Relaxed structures from a DFT study of an adlayer of EtCp on Co/Si-terminated CoSi2(110)

They can include metastable forms and reference structures, such as a clean host or a free molecule. Learned potentials proposed many of the starting structures, and made any amorphous part.

A slab (C35Co40H45Si80), relaxed in rev-vdW-DF2 with the first 72 atoms held:
200
Lattice="13.1029 0 0 -4.3676 12.3535 0 0 0 27.5" pbc="T T F"
Co 0 0 6
Co 6.551 0 6
Si 2.184 0.772 6
Si 8.735 0.772 6
Si 0 2.316 6
Si 6.551 2.316 6
Co 2.184 3.088 6
Co 8.735 3.088 6
Si 4.368 3.861 6
Si 10.919 3.861 6
Si 2.184 5.405 6
Si 8.735 5.405 6
Co -2.184 6.177 6
Co 4.368 6.177 6
Si 0 6.949 6
Si 6.551 6.949 6
Si -2.184 8.493 6
Si 4.368 8.493 6
Co 0 9.265 6
Co 6.552 9.265 6
Si 2.184 10.037 6
Si 8.735 10.037 6
Si 0 11.581 6
Si 6.551 11.581 6
Co 3.276 0 7.891
Co 9.827 0 7.891
Si 5.46 0.772 7.891
Si 12.011 0.772 7.891
Si 3.276 2.316 7.891
Si 9.827 2.316 7.891
Co -1.092 3.088 7.891
Co 5.459 3.088 7.891
Si 1.092 3.861 7.891
Si 7.643 3.861 7.891
Si -1.092 5.405 7.891
Si 5.46 5.405 7.891
Co 1.092 6.177 7.891
Co 7.643 6.177 7.891
Si 3.276 6.949 7.891
Si 9.827 6.949 7.891
Si 1.092 8.493 7.891
Si 7.643 8.493 7.891
Co -3.276 9.265 7.891
Co 3.276 9.265 7.891
Si -1.092 10.037 7.891
Si 5.46 10.037 7.891
Si -3.276 11.581 7.891
Si 3.276 11.581 7.891
Co 0 0 9.783
Co 6.551 0 9.783
Si 2.184 0.772 9.783
Si 8.735 0.772 9.783
Si 0 2.316 9.783
Si 6.551 2.316 9.783
Co 2.184 3.088 9.783
Co 8.735 3.088 9.783
Si 4.368 3.861 9.783
Si 10.919 3.861 9.783
Si 2.184 5.405 9.783
Si 8.735 5.405 9.783
Co -2.184 6.177 9.783
Co 4.368 6.177 9.783
Si 0 6.949 9.783
Si 6.551 6.949 9.783
Si -2.184 8.493 9.783
Si 4.368 8.493 9.783
Co 0 9.265 9.783
Co 6.552 9.265 9.783
Si 2.184 10.037 9.783
Si 8.735 10.037 9.783
Si 0 11.581 9.783
Si 6.551 11.581 9.783
Si 11.98 0.763 11.576
Si 9.759 2.361 11.642
Si 1.048 3.891 11.631
Si -1.045 5.378 11.573
Si 3.273 6.972 11.591
Si 1.051 8.545 11.627
Si 5.453 10.062 11.619
Si 3.32 11.55 11.571
Si -3.233 11.555 11.644
Si 5.579 0.716 11.711
Co 5.441 3.017 11.735
Co 11.952 3.086 11.717
Si 7.605 3.854 11.667
Si 5.488 5.386 11.681
Co 1.093 6.224 11.664
Si 9.911 6.908 11.695
Si 7.619 8.483 11.68
Co 3.259 9.272 11.711
Si -1.085 10.058 11.709
Co 3.336 0.043 11.762
Co 9.811 0.03 11.751
Si 3.163 2.369 11.787
Co 7.701 6.165 11.764
Co -3.246 9.205 11.76
Si 8.502 10.12 13.347
Co 13.046 0.008 13.419
Si 4.222 3.911 13.447
Co 4.263 6.185 13.446
Si 2.088 0.805 13.54
Si 8.823 1.033 13.523
Si -0.067 2.183 13.453
Si 2.165 5.488 13.516
Si 9.03 5.47 13.495
Si 6.421 6.992 13.537
Si 0.113 7.14 13.477
Co 6.381 9.347 13.487
Si 2.073 9.905 13.495
Si 0.28 11.715 13.526
Si 6.556 2.08 13.579
Si 10.784 3.662 13.592
Co -1.798 5.97 13.579
Si -2.128 8.303 13.551
Si 4.262 8.434 13.586
Co 2.678 12.038 13.641
Co 1.895 3.232 13.717
Co 8.546 3.229 13.654
Co -0.038 9.36 13.687
Si 6.533 11.749 13.719
H -2.001 10.828 14.744
C 4.46 0.512 15.105
C 5.372 1.795 15.09
C 4.431 3 15.126
C 0.27 3.334 15.118
C 0.929 4.718 15.059
C -0.232 5.721 15.063
C -1.581 9.875 15.073
C 8.466 5.873 15.244
C 5.305 9.79 15.156
C 3.05 10.739 15.222
C 4.012 11.874 15.23
C 2.996 0.99 15.279
C 3.011 2.516 15.273
C 11.847 3.518 15.288
C -1.485 4.995 15.311
C 3.824 9.42 15.256
C 5.438 11.313 15.334
C 7.123 6.583 15.369
C -2.519 8.765 15.465
C 8.18 4.39 15.555
H 9.516 8.992 15.584
H -0.074 6.557 15.756
H 7.218 7.588 15.816
C -0.355 9.668 15.788
H 0.634 2.703 15.934
H 4.707 3.729 15.889
H 1.568 4.893 15.944
H 4.254 6.041 15.861
H 9.21 6.334 15.909
H 5.917 9.206 15.867
H 8.166 0.303 15.975
H 6.013 1.771 15.99
H 10.874 5.384 16.012
H 2.235 10.799 15.954
H 0.387 12.276 15.987
H 8.992 3.858 16.064
H 3.513 8.77 16.085
H 0.343 10.456 16.06
H 11.742 1.631 16.235
H 2.506 2.956 16.151
C 6.308 5.659 16.214
H 10.228 2.507 16.319
C 6.916 4.441 16.29
H 8.133 11.747 16.267
C 11.318 2.634 16.409
C 2.26 0.448 16.518
H 1.232 0.85 16.516
C -1.814 8.05 16.53
H -2.225 11.709 16.468
C 4.977 6.091 16.726
C -0.549 8.548 16.696
C 6.004 11.64 16.729
H 10.246 0.363 16.917
H 6.532 3.592 16.857
H 7.614 10.158 16.852
H 5.025 7.17 16.965
H 1.388 7.719 16.996
C 7.457 11.242 16.975
H -2.24 7.213 17.083
H 5.353 11.125 17.466
C 0.536 8.072 17.615
H 4.291 4.261 17.736
C 2.939 0.801 17.847
C 11.678 3.121 17.814
H 3.943 0.354 17.92
H -0.337 3.255 17.933
C 4.411 5.338 17.929
H 3.049 1.889 17.98
H 11.195 4.085 18.041
H 7.764 11.507 17.999
H -0.199 6.066 18.07
H 3.421 5.734 18.204
H 0.935 8.944 18.167
H 11.347 2.397 18.574
C 0.124 6.977 18.596
H 2.348 0.418 18.693
H 5.075 5.445 18.801
H -0.711 7.309 19.232
H 0.962 6.703 19.253

A slab (C35Co40H45Si80), relaxed in rev-vdW-DF2 with the first 72 atoms held:
200
Lattice="13.1029 0 0 -4.3676 12.3535 0 0 0 27.5" pbc="T T F"
Co 0 0 6
Co 6.551 0 6
Si 2.184 0.772 6
Si 8.735 0.772 6
Si 0 2.316 6
Si 6.551 2.316 6
Co 2.184 3.088 6
Co 8.735 3.088 6
Si 4.368 3.861 6
Si 10.919 3.861 6
Si 2.184 5.405 6
Si 8.735 5.405 6
Co -2.184 6.177 6
Co 4.368 6.177 6
Si 0 6.949 6
Si 6.551 6.949 6
Si -2.184 8.493 6
Si 4.368 8.493 6
Co 0 9.265 6
Co 6.552 9.265 6
Si 2.184 10.037 6
Si 8.735 10.037 6
Si 0 11.581 6
Si 6.551 11.581 6
Co 3.276 0 7.891
Co 9.827 0 7.891
Si 5.46 0.772 7.891
Si 12.011 0.772 7.891
Si 3.276 2.316 7.891
Si 9.827 2.316 7.891
Co -1.092 3.088 7.891
Co 5.459 3.088 7.891
Si 1.092 3.861 7.891
Si 7.643 3.861 7.891
Si -1.092 5.405 7.891
Si 5.46 5.405 7.891
Co 1.092 6.177 7.891
Co 7.643 6.177 7.891
Si 3.276 6.949 7.891
Si 9.827 6.949 7.891
Si 1.092 8.493 7.891
Si 7.643 8.493 7.891
Co -3.276 9.265 7.891
Co 3.276 9.265 7.891
Si -1.092 10.037 7.891
Si 5.46 10.037 7.891
Si -3.276 11.581 7.891
Si 3.276 11.581 7.891
Co 0 0 9.783
Co 6.551 0 9.783
Si 2.184 0.772 9.783
Si 8.735 0.772 9.783
Si 0 2.316 9.783
Si 6.551 2.316 9.783
Co 2.184 3.088 9.783
Co 8.735 3.088 9.783
Si 4.368 3.861 9.783
Si 10.919 3.861 9.783
Si 2.184 5.405 9.783
Si 8.735 5.405 9.783
Co -2.184 6.177 9.783
Co 4.368 6.177 9.783
Si 0 6.949 9.783
Si 6.551 6.949 9.783
Si -2.184 8.493 9.783
Si 4.368 8.493 9.783
Co 0 9.265 9.783
Co 6.552 9.265 9.783
Si 2.184 10.037 9.783
Si 8.735 10.037 9.783
Si 0 11.581 9.783
Si 6.551 11.581 9.783
Si 12.011 0.766 11.604
Si 9.852 2.32 11.599
Si 5.469 5.35 11.646
Si 3.261 6.981 11.586
Si 5.428 10.036 11.604
Si 3.332 11.547 11.571
Si 5.56 0.703 11.688
Co 5.437 3.005 11.698
Co 12.007 3.093 11.715
Si 1.072 3.897 11.651
Si 7.608 3.871 11.679
Si -1.085 5.397 11.651
Co 1.075 6.222 11.714
Co 7.626 6.184 11.735
Si 9.805 6.938 11.665
Si 1.009 8.521 11.677
Si 7.634 8.506 11.664
Co -3.26 9.258 11.735
Co 3.239 9.264 11.712
Si -1.097 10.059 11.691
Si -3.235 11.605 11.653
Co 5.481 12.338 11.714
Co 3.32 0.057 11.784
Si 3.178 2.369 11.798
Si 8.537 10.187 13.328
Si 4.31 3.923 13.439
Si 2.271 5.464 13.443
Co 4.34 6.208 13.436
Co -0.007 0.064 13.469
Si 8.839 0.875 13.484
Si 6.635 2.086 13.452
Si -0.005 2.249 13.484
Co 8.741 3.037 13.462
Si 8.753 5.295 13.546
Co 10.946 6.05 13.478
Si 6.449 7.102 13.458
Co 6.4 9.411 13.474
Si 2.031 9.892 13.486
Si 0.261 11.711 13.505
Si 2.146 0.828 13.644
Si 10.889 3.744 13.629
Si -0.011 7.059 13.556
Si -2.193 8.34 13.553
Si 4.269 8.459 13.587
Co 2.609 12.027 13.615
Co 2.004 3.249 13.744
Co -0.088 9.37 13.682
Si 6.585 11.754 13.699
H -2.009 10.868 14.789
C 5.538 1.835 15.033
C 4.625 0.546 15.068
C 4.597 3.035 15.115
C 0.442 3.467 15.129
C 1.234 4.771 15.106
C -1.181 5.298 15.11
C 0.214 5.918 15.123
C -1.596 9.896 15.078
C 5.355 9.951 15.121
C 3.901 9.5 15.239
C 3.06 10.772 15.186
C 3.978 11.968 15.171
C 3.174 1.019 15.346
C 3.174 2.542 15.311
C -1.062 3.79 15.267
C 5.426 11.463 15.32
C 7.233 7.046 15.38
H 7.756 8.008 15.426
C 8.065 5.81 15.524
C -2.563 8.817 15.481
H 9.486 9.096 15.608
H -1.88 5.75 15.836
H 6.031 9.404 15.795
C -0.373 9.655 15.794
H 8.089 0.383 15.917
H 6.21 1.808 15.91
H 0.736 2.805 15.942
H 4.919 3.765 15.859
H 1.947 4.844 15.942
H 9.1 5.98 15.851
H 2.272 10.808 15.949
H 0.593 12.302 15.932
H 0.394 6.548 15.999
H 9.447 3.016 16.124
H 3.634 8.874 16.105
H 0.34 10.432 16.062
H 2.687 2.986 16.195
C 6.053 6.827 16.191
H 5.243 7.538 16.339
C 7.282 4.932 16.382
H 8.026 11.22 16.389
H 0.559 0.666 16.453
H 11.774 2.067 16.491
C 11.56 3.146 16.57
C -1.892 8.102 16.567
C 2.709 0.442 16.696
H 10.483 0.607 16.701
H 7.58 3.925 16.666
C -0.617 8.572 16.739
H -1.597 11.7 16.664
C 5.962 11.87 16.701
C 6.111 5.562 16.801
C 10.106 3.351 16.946
H -2.361 7.307 17.148
C 1.333 0.83 17.219
H 9.885 4.408 17.155
H 1.345 7.896 17.244
C 7.238 11.162 17.155
H 4.106 4.966 17.299
H 3.472 0.761 17.438
H -0.895 3.526 17.388
H 7.058 10.099 17.378
H 5.163 11.672 17.444
H 1.29 1.881 17.544
H 5.541 2.933 17.816
C 5.089 5.074 17.795
C 0.402 8.165 17.761
H 9.85 2.777 17.851
H 1.077 0.215 18.095
H -0.249 6.112 18.122
H 7.622 11.624 18.076
H 0.661 9.059 18.362
C 5.454 3.777 18.516
H 4.944 5.877 18.54
C -0.028 7.031 18.689
H 6.413 3.876 19.046
H 4.684 3.515 19.255
H -0.934 7.302 19.251
H 0.763 6.795 19.415

A slab (C35Co40H45Si80), relaxed in rev-vdW-DF2 with the first 72 atoms held:
200
Lattice="13.1029 0 0 -4.3676 12.3535 0 0 0 27.5" pbc="T T F"
Co 0 0 6
Co 6.551 0 6
Si 2.184 0.772 6
Si 8.735 0.772 6
Si 0 2.316 6
Si 6.551 2.316 6
Co 2.184 3.088 6
Co 8.735 3.088 6
Si 4.368 3.861 6
Si 10.919 3.861 6
Si 2.184 5.405 6
Si 8.735 5.405 6
Co -2.184 6.177 6
Co 4.368 6.177 6
Si 0 6.949 6
Si 6.551 6.949 6
Si -2.184 8.493 6
Si 4.368 8.493 6
Co 0 9.265 6
Co 6.552 9.265 6
Si 2.184 10.037 6
Si 8.735 10.037 6
Si 0 11.581 6
Si 6.551 11.581 6
Co 3.276 0 7.891
Co 9.827 0 7.891
Si 5.46 0.772 7.891
Si 12.011 0.772 7.891
Si 3.276 2.316 7.891
Si 9.827 2.316 7.891
Co -1.092 3.088 7.891
Co 5.459 3.088 7.891
Si 1.092 3.861 7.891
Si 7.643 3.861 7.891
Si -1.092 5.405 7.891
Si 5.46 5.405 7.891
Co 1.092 6.177 7.891
Co 7.643 6.177 7.891
Si 3.276 6.949 7.891
Si 9.827 6.949 7.891
Si 1.092 8.493 7.891
Si 7.643 8.493 7.891
Co -3.276 9.265 7.891
Co 3.276 9.265 7.891
Si -1.092 10.037 7.891
Si 5.46 10.037 7.891
Si -3.276 11.581 7.891
Si 3.276 11.581 7.891
Co 0 0 9.783
Co 6.551 0 9.783
Si 2.184 0.772 9.783
Si 8.735 0.772 9.783
Si 0 2.316 9.783
Si 6.551 2.316 9.783
Co 2.184 3.088 9.783
Co 8.735 3.088 9.783
Si 4.368 3.861 9.783
Si 10.919 3.861 9.783
Si 2.184 5.405 9.783
Si 8.735 5.405 9.783
Co -2.184 6.177 9.783
Co 4.368 6.177 9.783
Si 0 6.949 9.783
Si 6.551 6.949 9.783
Si -2.184 8.493 9.783
Si 4.368 8.493 9.783
Co 0 9.265 9.783
Co 6.552 9.265 9.783
Si 2.184 10.037 9.783
Si 8.735 10.037 9.783
Si 0 11.581 9.783
Si 6.551 11.581 9.783
Si 11.981 0.763 11.576
Si 9.759 2.362 11.642
Si 1.048 3.891 11.631
Si -1.045 5.378 11.572
Si 3.273 6.973 11.591
Si 1.051 8.545 11.627
Si 5.453 10.063 11.618
Si 3.32 11.55 11.57
Si -3.233 11.555 11.645
Si 5.579 0.717 11.71
Co 5.44 3.018 11.735
Co 11.951 3.086 11.72
Si 7.605 3.854 11.667
Si 5.488 5.387 11.681
Co 1.093 6.224 11.664
Si 9.911 6.908 11.695
Si 7.618 8.484 11.681
Co 3.26 9.272 11.711
Si -1.085 10.058 11.709
Co 3.336 0.044 11.762
Co 9.812 0.031 11.751
Si 3.163 2.369 11.787
Co 7.701 6.165 11.764
Co -3.246 9.205 11.76
Si 8.501 10.12 13.347
Co 13.046 0.007 13.419
Si 4.222 3.911 13.447
Co 4.263 6.186 13.447
Si 2.088 0.805 13.541
Si 8.823 1.034 13.523
Si -0.068 2.182 13.455
Si 2.165 5.487 13.515
Si 9.031 5.47 13.495
Si 6.42 6.993 13.537
Si 0.115 7.14 13.479
Si -2.126 8.303 13.55
Co 6.378 9.348 13.488
Si 2.074 9.905 13.494
Si 0.28 11.715 13.524
Si 6.556 2.081 13.578
Si 10.783 3.66 13.597
Co -1.797 5.97 13.578
Si 4.259 8.435 13.588
Co 2.677 12.04 13.638
Co 1.895 3.231 13.717
Co 8.545 3.23 13.655
Co -0.038 9.359 13.686
Si 6.532 11.751 13.72
H -2.002 10.827 14.738
C 4.462 0.512 15.104
C 5.373 1.795 15.09
C 4.432 3.001 15.127
C 0.271 3.336 15.118
C 0.932 4.72 15.058
C -0.229 5.724 15.063
C -1.582 9.876 15.072
C 8.465 5.873 15.243
C 5.3 9.792 15.157
C 3.048 10.746 15.22
C 4.011 11.878 15.228
C 2.998 0.989 15.279
C 3.011 2.515 15.274
C 11.848 3.522 15.293
C -1.483 4.999 15.308
C 3.818 9.425 15.257
C 5.436 11.315 15.333
C 7.123 6.584 15.368
C -2.52 8.766 15.465
C 8.177 4.391 15.554
H 9.514 8.99 15.579
H -0.072 6.555 15.762
H 7.219 7.59 15.816
C -0.356 9.675 15.789
H 0.636 2.704 15.934
H 4.707 3.729 15.89
H 1.57 4.894 15.943
H 4.251 6.042 15.863
H 9.21 6.332 15.909
H 5.911 9.207 15.868
H 2.23 10.809 15.947
H 8.166 0.308 15.972
H 6.015 1.771 15.989
H 10.877 5.39 16.009
H 0.337 10.469 16.046
H 0.39 12.277 15.987
H 8.988 3.857 16.063
H 3.506 8.776 16.087
H 2.507 2.954 16.152
C 6.307 5.661 16.213
H 11.747 1.649 16.269
C 6.914 4.443 16.29
H 8.131 11.743 16.27
H 10.236 2.531 16.353
C 11.328 2.655 16.43
C 2.263 0.446 16.519
H 1.238 0.857 16.523
C -1.814 8.057 16.531
H -2.232 11.708 16.464
C 4.977 6.094 16.726
C -0.549 8.556 16.7
C 6.002 11.644 16.728
H 10.247 0.369 16.911
H 6.529 3.595 16.858
H 7.607 10.158 16.86
H 5.024 7.173 16.964
H 1.353 7.647 17.043
C 7.452 11.243 16.979
H -2.229 7.216 17.089
H 5.347 11.135 17.466
C 0.51 8.058 17.636
H 4.297 4.265 17.741
C 2.951 0.787 17.845
C 11.704 3.166 17.823
H 3.946 0.32 17.918
H -0.309 3.293 17.928
C 4.413 5.342 17.932
H 3.082 1.873 17.976
H 11.232 4.139 18.034
H 1.535 9.959 18.01
H 7.758 11.51 18.002
H 3.423 5.737 18.206
H 0.107 7.22 18.23
H 11.374 2.46 18.6
C 1.059 9.142 18.574
H 2.354 0.416 18.693
H 5.078 5.454 18.802
H 0.253 9.579 19.181
H 1.817 8.725 19.253

A slab (C56Co40H72Si80), relaxed in rev-vdW-DF2 with the first 72 atoms held:
248
Lattice="13.1029 0 0 -4.3676 12.3535 0 0 0 27.5" pbc="T T F"
Co 0 0 6
Co 6.551 0 6
Si 2.184 0.772 6
Si 8.735 0.772 6
Si 0 2.316 6
Si 6.551 2.316 6
Co 2.184 3.088 6
Co 8.735 3.088 6
Si 4.368 3.861 6
Si 10.919 3.861 6
Si 2.184 5.405 6
Si 8.735 5.405 6
Co -2.184 6.177 6
Co 4.368 6.177 6
Si 0 6.949 6
Si 6.551 6.949 6
Si -2.184 8.493 6
Si 4.368 8.493 6
Co 0 9.265 6
Co 6.552 9.265 6
Si 2.184 10.037 6
Si 8.735 10.037 6
Si 0 11.581 6
Si 6.551 11.581 6
Co 3.276 0 7.891
Co 9.827 0 7.891
Si 5.46 0.772 7.891
Si 12.011 0.772 7.891
Si 3.276 2.316 7.891
Si 9.827 2.316 7.891
Co -1.092 3.088 7.891
Co 5.459 3.088 7.891
Si 1.092 3.861 7.891
Si 7.643 3.861 7.891
Si -1.092 5.405 7.891
Si 5.46 5.405 7.891
Co 1.092 6.177 7.891
Co 7.643 6.177 7.891
Si 3.276 6.949 7.891
Si 9.827 6.949 7.891
Si 1.092 8.493 7.891
Si 7.643 8.493 7.891
Co -3.276 9.265 7.891
Co 3.276 9.265 7.891
Si -1.092 10.037 7.891
Si 5.46 10.037 7.891
Si -3.276 11.581 7.891
Si 3.276 11.581 7.891
Co 0 0 9.783
Co 6.551 0 9.783
Si 2.184 0.772 9.783
Si 8.735 0.772 9.783
Si 0 2.316 9.783
Si 6.551 2.316 9.783
Co 2.184 3.088 9.783
Co 8.735 3.088 9.783
Si 4.368 3.861 9.783
Si 10.919 3.861 9.783
Si 2.184 5.405 9.783
Si 8.735 5.405 9.783
Co -2.184 6.177 9.783
Co 4.368 6.177 9.783
Si 0 6.949 9.783
Si 6.551 6.949 9.783
Si -2.184 8.493 9.783
Si 4.368 8.493 9.783
Co 0 9.265 9.783
Co 6.552 9.265 9.783
Si 2.184 10.037 9.783
Si 8.735 10.037 9.783
Si 0 11.581 9.783
Si 6.551 11.581 9.783
Co 9.829 0.002 11.704
Si 5.485 0.744 11.684
Si 12.041 0.746 11.681
Si 3.289 2.326 11.651
Si 9.84 2.333 11.655
Co -1.09 3.09 11.704
Co 5.458 3.083 11.7
Si 1.122 3.835 11.681
Si 7.669 3.832 11.684
Si -1.079 5.421 11.655
Si 5.473 5.415 11.651
Co 1.094 6.179 11.704
Co 7.642 6.171 11.7
Si 3.306 6.923 11.681
Si 9.853 6.92 11.684
Si 1.105 8.51 11.655
Si 7.657 8.503 11.651
Co 3.277 9.267 11.704
Co 9.825 9.26 11.7
Si -1.066 10.009 11.684
Si 5.49 10.011 11.681
Si -3.262 11.591 11.651
Si 3.288 11.598 11.655
Co -1.094 12.348 11.7
Si 0.088 2.27 13.425
Si 2.271 5.359 13.426
Si 4.455 8.447 13.426
Si 6.639 11.535 13.426
Si 6.624 2.284 13.453
Si 8.808 5.372 13.453
Si -2.111 8.461 13.453
Si 0.072 11.549 13.453
Si 2.162 0.75 13.57
Si 8.698 0.751 13.56
Co 2.224 3.03 13.553
Co 8.757 3.036 13.557
Si 4.345 3.839 13.57
Si 10.882 3.84 13.56
Co -2.162 6.124 13.557
Co 4.408 6.119 13.553
Si -0.038 6.928 13.56
Si 6.529 6.927 13.57
Co 0.022 9.213 13.557
Co 6.592 9.207 13.553
Si 2.146 10.017 13.56
Si 8.713 10.016 13.57
Co -4.327 12.295 13.553
Co 2.206 12.301 13.557
H 2.592 2.683 15.213
H 9.111 2.7 15.18
H -1.808 5.789 15.18
H 4.776 5.771 15.213
H 0.376 8.877 15.18
H 6.96 8.859 15.213
H -3.96 11.948 15.213
H 2.559 11.966 15.18
C 8.04 0.046 15.297
C 1.469 0.105 15.335
C 10.224 3.134 15.297
C 3.653 3.193 15.335
C -0.695 6.223 15.297
C 5.837 6.281 15.335
C 1.489 9.312 15.297
C 8.021 9.37 15.335
H 11.158 1.065 15.486
H 0.238 4.154 15.488
H 2.423 7.242 15.488
H 4.605 10.331 15.489
H 4.765 1.227 15.671
H 6.948 4.316 15.671
H 9.132 7.404 15.671
H -1.788 10.492 15.671
C 10.939 2.015 15.972
C 0.02 5.104 15.973
C 2.204 8.192 15.973
C 4.387 11.281 15.973
C 4.49 2.202 16.073
C 6.673 5.29 16.073
C 8.857 8.379 16.073
C -2.062 11.467 16.073
H 0.639 2.065 16.151
H 2.822 5.153 16.151
H 5.006 8.242 16.151
H 7.189 11.33 16.151
C 1.274 1.199 16.321
H 7.333 1.993 16.253
C 3.458 4.287 16.321
H 9.517 5.08 16.254
C 5.642 7.376 16.321
H -1.402 8.17 16.253
C 7.825 10.464 16.321
H 0.781 11.258 16.253
C 7.868 1.054 16.378
C 10.052 4.141 16.378
C -0.868 7.23 16.378
C 1.316 10.318 16.378
C 11.114 2.315 17.298
C 4.755 2.678 17.331
C 0.194 5.405 17.299
C 6.939 5.766 17.33
C 2.378 8.493 17.299
C 9.123 8.855 17.331
C 4.561 11.582 17.299
C -1.796 11.943 17.33
C 8.399 0.558 17.528
C 1.942 0.89 17.464
C 10.583 3.644 17.528
C 4.125 3.978 17.465
C -0.336 6.734 17.528
C 6.309 7.066 17.464
C 1.847 9.822 17.528
C 8.492 10.154 17.465
H 5.735 0.964 18.134
H 7.918 4.052 18.134
H 10.102 7.141 18.134
H -0.817 10.229 18.134
H 11.231 0.387 18.174
H 0.313 3.477 18.175
H 2.496 6.565 18.174
H 4.68 9.654 18.175
H -0.379 1.284 18.285
H 1.804 4.377 18.288
H 3.988 7.464 18.287
H 6.171 10.554 18.289
C 11.631 1.395 18.37
H 1.985 1.519 18.354
C 5.503 1.996 18.436
C 0.711 4.486 18.372
H 4.168 4.607 18.354
C 7.687 5.084 18.436
C 2.895 7.573 18.371
H 6.352 7.695 18.354
C 9.87 8.173 18.436
C 5.078 10.663 18.372
H 8.535 10.784 18.355
C -1.049 11.261 18.436
H 8.401 1.071 18.489
H 10.585 4.157 18.49
H -0.334 7.248 18.489
H 1.849 10.335 18.49
H 6.481 2.488 18.58
H 8.665 5.577 18.58
H -2.254 8.665 18.58
H -0.07 11.753 18.58
H 3.79 1.492 19.695
H 5.973 4.581 19.694
H 8.157 7.669 19.695
H -2.763 10.758 19.695
C 11.28 1.823 19.796
C 4.759 1.999 19.777
C 0.358 4.914 19.797
C 6.943 5.088 19.777
C 2.543 8.001 19.797
C 9.127 8.176 19.777
C 4.724 11.091 19.797
C -1.793 11.265 19.777
H 10.194 1.958 19.927
H -0.729 5.047 19.926
H 1.457 8.135 19.926
H 3.638 11.225 19.926
H 11.763 2.772 20.064
H 4.566 3.02 20.138
H 0.839 5.864 20.065
H 6.75 6.109 20.137
H 3.025 8.951 20.065
H 8.933 9.197 20.138
H 5.205 12.041 20.066
H -1.987 12.286 20.137
H 11.617 1.066 20.521
H 5.349 1.481 20.549
H 0.694 4.158 20.523
H 7.532 4.569 20.549
H 2.879 7.245 20.522
H 9.716 7.658 20.549
H 5.06 10.335 20.523
H -1.204 10.747 20.549
